Relaxed structures: ZnInAlS4

In ZnInAlS4, a fraction x of the S atoms was replaced by Se. Every composition used one cell of 7 atoms with 4 of these sites, and the atoms and the lattice relaxed.

ZnInAlS4 (I-4), relaxed in HSE06 (our DFT code):
{"group": "I-4", "cell": {"a": 5.557, "c": 10.419}, "sites": [["Al", "2d", 0, 0.5, 0.75], ["In", "2b", 0, 0, 0.5], ["S", "8g", 0.2341, 0.2481, 0.8651], ["Zn", "2a", 0, 0, 0]]}

ZnInAlS4 (I-4), relaxed in r2SCAN+rVV10 (our DFT code):
{"group": "I-4", "cell": {"a": 5.485, "c": 10.372}, "sites": [["Al", "2d", 0, 0.5, 0.75], ["In", "2b", 0, 0, 0.5], ["S", "8g", 0.2373, 0.2411, 0.8633], ["Zn", "2a", 0, 0, 0]]}

ZnInAlS4 (I-4), relaxed in MS1 (VASP):
{"group": "I-4", "cell": {"a": 5.576, "c": 10.458}, "sites": [["Al", "2d", 0, 0.5, 0.75], ["In", "2b", 0, 0, 0.5], ["S", "8g", 0.232, 0.248, 0.8655], ["Zn", "2a", 0, 0, 0]]}

ZnInAlS4 (I-4), relaxed in LDA (CP2K):
{"group": "I-4", "cell": {"a": 5.393, "c": 10.237}, "sites": [["Al", "2d", 0, 0.5, 0.75], ["In", "2b", 0, 0, 0.5], ["S", "8g", 0.2344, 0.7582, 0.1391], ["Zn", "2a", 0, 0, 0]]}

ZnInAlSeS3 (P1), relaxed in PBEsol (our DFT code):
7
Lattice="-5.2413 2.8121 -2.7581 -5.2406 -2.7583 2.8108 5.2124 2.7159 2.7157" pbc="T T T"
In -5.234 0.018 0.044
Se -1.532 4.135 1.213
S 1.427 1.333 1.309
S -6.636 -1.419 1.496
S -3.814 1.446 1.484
Zn -5.208 -2.732 2.793
Al -2.658 0.019 2.812

ZnInAlSeS3 (P1), relaxed in r2SCAN (our DFT code):
7
Lattice="-5.2813 2.839 -2.7869 -5.2814 -2.7862 2.8398 5.2531 2.746 2.7466" pbc="T T T"
In -5.272 0.015 0.044
S 1.416 1.38 1.297
Se -1.518 4.208 1.268
S -3.866 1.426 1.525
Zn -5.248 -2.76 2.82
Al -2.68 0.022 2.843
S -1.416 1.286 4.221

ZnInAlSe2S2 (C2), relaxed in HSE06 (our DFT code):
{"group": "C2", "cell": {"a": 7.917, "b": 10.69, "c": 5.672, "beta": 134.17}, "sites": [["Al", "2b", 0, 0.2551, 0.5], ["In", "2a", 0, 0.4982, 0], ["S", "4c", 0.2453, 0.3648, 0.9753], ["Se", "4c", 0.2459, 0.1369, 0.4794], ["Zn", "2a", 0, 0.9935, 0]]}

ZnInAlSe2S2 (C2), relaxed in PBEsol (our DFT code):
{"group": "C2", "cell": {"a": 7.796, "b": 10.591, "c": 5.588, "beta": 134.19}, "sites": [["Al", "2b", 0, 0.2547, 0.5], ["In", "2a", 0, 0.4984, 0], ["S", "4c", 0.2452, 0.8622, 0.0104], ["Se", "4c", 0.2485, 0.6394, 0.5253], ["Zn", "2a", 0, 0.9935, 0]]}

ZnInAlSe2S2 (C2), relaxed in r2SCAN (our DFT code):
{"group": "C2", "cell": {"a": 7.884, "b": 10.682, "c": 5.649, "beta": 134.24}, "sites": [["Al", "2b", 0, 0.245, 0.5], ["In", "2a", 0, 0.5019, 0], ["S", "4c", 0.2302, 0.1356, 0.979], ["Se", "4c", 0.2307, 0.8628, 0.4767], ["Zn", "2a", 0, 0.0065, 0]]}

ZnInAlSe2S2 (C2), relaxed in r2SCAN+rVV10 (our DFT code):
{"group": "C2", "cell": {"a": 7.832, "b": 10.626, "c": 5.607, "beta": 134.27}, "sites": [["Al", "2b", 0, 0.2451, 0.5], ["In", "2a", 0, 0.5019, 0], ["S", "4c", 0.2329, 0.1368, 0.9849], ["Se", "4c", 0.2275, 0.8615, 0.4761], ["Zn", "2a", 0, 0.0064, 0]]}

ZnInAlSe2S2 (C2), relaxed in MS1 (VASP):
{"group": "C2", "cell": {"a": 7.94, "b": 10.738, "c": 5.672, "beta": 134.15}, "sites": [["Al", "2b", 0, 0.2556, 0.5], ["In", "2a", 0, 0.5005, 0], ["S", "4c", 0.2449, 0.3652, 0.9747], ["Se", "4c", 0.2423, 0.1365, 0.4742], ["Zn", "2a", 0, 0.9906, 0]]}

ZnInAlSe2S2 (C2), relaxed in LDA (CP2K):
{"group": "C2", "cell": {"a": 7.709, "b": 10.495, "c": 5.525, "beta": 134.19}, "sites": [["Al", "2b", 0, 0.2453, 0.5], ["In", "2a", 0, 0.502, 0], ["S", "4c", 0.2362, 0.139, 0.9939], ["Se", "4c", 0.2208, 0.8593, 0.4745], ["Zn", "2a", 0, 0.0061, 0]]}

ZnInAlSe3S (P1), relaxed in PBEsol (our DFT code):
7
Lattice="-5.3775 2.7791 -2.8231 -5.3773 -2.8219 2.7797 5.4005 2.8597 2.8609" pbc="T T T"
S -6.824 1.451 -1.467
Zn -0.012 5.609 0.064
Se 1.513 1.287 1.408
Se -3.866 1.528 1.395
Se -6.915 -1.449 1.473
Al -2.651 -0.023 2.769
In 0.014 2.855 2.818

ZnInAlSe3S (P1), relaxed in r2SCAN (our DFT code):
7
Lattice="-5.424 2.8109 -2.8552 -5.4232 -2.8543 2.8103 5.4472 2.8907 2.8917" pbc="T T T"
S -6.86 1.496 -1.447
Zn -0.012 5.672 0.063
Se 1.5 1.343 1.392
Se -3.923 1.504 1.441
Se -6.948 -1.495 1.451
Al -2.672 -0.024 2.799
In 0.013 2.887 2.849

ZnInAlSe4 (I-4), relaxed in HSE06 (our DFT code):
{"group": "I-4", "cell": {"a": 5.783, "c": 10.99}, "sites": [["Al", "2d", 0, 0.5, 0.75], ["In", "2b", 0, 0, 0.5], ["Se", "8g", 0.2398, 0.7578, 0.1373], ["Zn", "2a", 0, 0, 0]]}

ZnInAlSe4 (I-4), relaxed in PBEsol (our DFT code):
{"group": "I-4", "cell": {"a": 5.692, "c": 10.892}, "sites": [["Al", "2d", 0, 0.5, 0.75], ["In", "2b", 0, 0, 0.5], ["Se", "8g", 0.2297, 0.7523, 0.1399], ["Zn", "2a", 0, 0, 0]]}

ZnInAlSe4 (I-4), relaxed in r2SCAN (our DFT code):
{"group": "I-4", "cell": {"a": 5.756, "c": 10.989}, "sites": [["Al", "2d", 0, 0.5, 0.75], ["In", "2b", 0, 0, 0.5], ["Se", "8g", 0.2369, 0.7578, 0.1375], ["Zn", "2a", 0, 0, 0]]}

ZnInAlSe4 (I-4), relaxed in r2SCAN+rVV10 (our DFT code):
{"group": "I-4", "cell": {"a": 5.71, "c": 10.936}, "sites": [["Al", "2d", 0, 0.5, 0.75], ["In", "2b", 0, 0, 0.5], ["Se", "8g", 0.2336, 0.755, 0.1386], ["Zn", "2a", 0, 0, 0]]}

ZnInAlSe4 (I-4), relaxed in MS1 (VASP):
{"group": "I-4", "cell": {"a": 5.792, "c": 11.04}, "sites": [["Al", "2d", 0, 0.5, 0.75], ["In", "2b", 0, 0, 0.5], ["Se", "8g", 0.2391, 0.7595, 0.1368], ["Zn", "2a", 0, 0, 0]]}

ZnInAlSe4 (I-4), relaxed in LDA (CP2K):
{"group": "I-4", "cell": {"a": 5.633, "c": 10.814}, "sites": [["Al", "2d", 0, 0.5, 0.75], ["In", "2b", 0, 0, 0.5], ["Se", "8g", 0.2277, 0.7508, 0.1407], ["Zn", "2a", 0, 0, 0]]}
